Relaxed surfaces of NaAsSe2 (Cc)

Miller indices refer to the conventional cell with roughly a = 12.8 Å, b = 5.8 Å, c = 5.8 Å, beta = 113.2°. A slab's termination, or an adsorbate's site, needn't be the most stable one. Unless it was free, the lattice is the bulk crystal's, which may come from another functional.

A (100) slab (6 As, 6 Na and 12 Se atoms), relaxed in r2SCAN+rVV10 with the first 8 atoms held:
24
Lattice="5.8462 0 0 0 5.9077 0 0 0 29.7316" pbc="T T F"
Na 3.414 1.573 13.374
Na 0.49 4.335 13.374
Se 0.493 1.38 13.547
Se 3.416 4.528 13.547
As 0.372 1.248 15.865
As 3.295 4.659 15.865
Se 3.786 1.133 16.357
Se 0.863 4.775 16.357
Na 2.876 1.403 7.505
Se 5.801 1.551 7.539
Se 2.878 4.357 7.539
Na 5.799 4.505 7.505
As 5.704 1.676 9.892
As 2.781 4.231 9.892
Se 3.298 1.832 10.384
Se 0.375 4.076 10.384
Na 3.926 1.374 19.379
Se 1.005 1.58 19.413
Se 3.928 4.328 19.413
Na 1.003 4.534 19.379
As 0.893 1.705 21.753
As 3.816 4.202 21.753
Se 4.358 1.871 22.31
Se 1.435 4.037 22.31

A (010) slab (8 As, 8 Na and 16 Se atoms), relaxed in r2SCAN+rVV10:
32
Lattice="5.8462 0 0 0.9814 11.9285 0 0 0 26.8274" pbc="T T F"
Se 2.888 0.16 7.71
Na 5.817 0.088 7.817
As 2.785 2.476 7.901
Se 0.405 3.019 8.076
Se 6.338 6.298 10.122
Na 3.415 6.033 10.186
Se 3.309 3.039 10.274
As 5.734 2.576 10.452
As 6.218 8.57 10.526
Na 2.922 0.051 10.735
Se 5.848 0.257 10.678
Se 3.796 9.003 10.689
Se 0.881 8.917 12.955
Se 3.411 6.092 13.103
As 3.304 8.423 13.05
Na 0.488 5.903 13.156
Se 2.92 0.128 13.724
Na 0.978 11.868 13.671
As 2.813 2.459 13.777
Se 0.391 2.953 13.872
Se 3.305 3.039 16.138
Na 3.413 6.016 16.092
Se 6.339 6.221 16.15
As 5.727 2.606 16.301
As 6.224 8.54 16.375
Na 2.924 0.069 16.641
Se 3.8 9.004 16.554
Se 5.848 0.334 16.706
Se 0.896 8.983 18.751
As 3.276 8.44 18.926
Na 6.307 6.052 19.01
Se 3.379 6.124 19.117

A (110) slab (6 As, 6 Na and 12 Se atoms), relaxed in r2SCAN+rVV10 with the first 8 atoms held:
24
Lattice="5.8462 0 0 -2.4324 6.6556 0 0 0 29.1567" pbc="T T F"
Na 3.414 3.455 12.704
Se 0.493 3.524 12.953
As 0.372 5.542 14.1
Se -2.06 5.933 14.422
Se 3.416 2.299 15.427
Na 0.49 2.059 15.523
As 3.295 4.434 16.338
Se 0.863 4.927 16.453
Se 0.489 6.227 7.528
Na 3.412 6.107 7.557
As 2.827 1.522 8.8
Se 0.42 1.905 9.139
Se 3.432 4.923 10.147
Na 0.504 4.695 10.23
As -0.101 0.405 11.078
Se 3.318 0.878 11.151
Na 3.395 0.813 18.1
Se 0.472 0.905 18.217
As 0.373 2.975 19.319
Se 3.803 3.404 19.627
Na -1.959 6.203 20.813
Se 0.961 6.4 20.911
As 3.266 1.945 21.605
Se 0.871 2.469 21.66

A (310) slab (8 As, 8 Na and 16 Se atoms), relaxed in r2SCAN+rVV10 with the first 12 atoms held:
32
Lattice="5.8462 0 0 -2.4324 10.6817 0 0 0 28.7014" pbc="T T F"
Na 0.49 2.046 12.465
Se 3.416 2.303 12.501
As 0.372 5.778 12.956
Se 3.786 5.957 13.429
Na 0.981 10.437 14.007
Se -1.94 10.373 14.258
As 3.295 3.706 14.35
Se 0.863 4.077 14.694
Na 3.904 7.827 15.764
Se 0.983 8.083 15.799
As 0.372 0.876 16.255
Se 3.786 1.056 16.728
Na 3.406 9.519 7.577
Se 0.484 9.617 7.588
Na 0.483 7.023 9.225
Se 3.408 7.159 9.2
As 2.824 0.013 9.664
Se 0.421 0.144 10.149
Na 3.404 4.649 10.818
Se 0.481 4.6 10.91
As 3.31 8.572 11.083
Se 0.896 8.978 11.389
Se 3.9 5.405 17.416
Na 0.975 5.48 17.387
As 0.828 9.481 17.652
Se -1.576 9.892 17.984
Na 3.906 2.989 19.082
Se 0.984 3.08 19.165
As 3.793 6.669 19.411
Se 1.42 6.884 19.951
As 0.869 4.641 20.886
Se 4.33 5.093 21.199
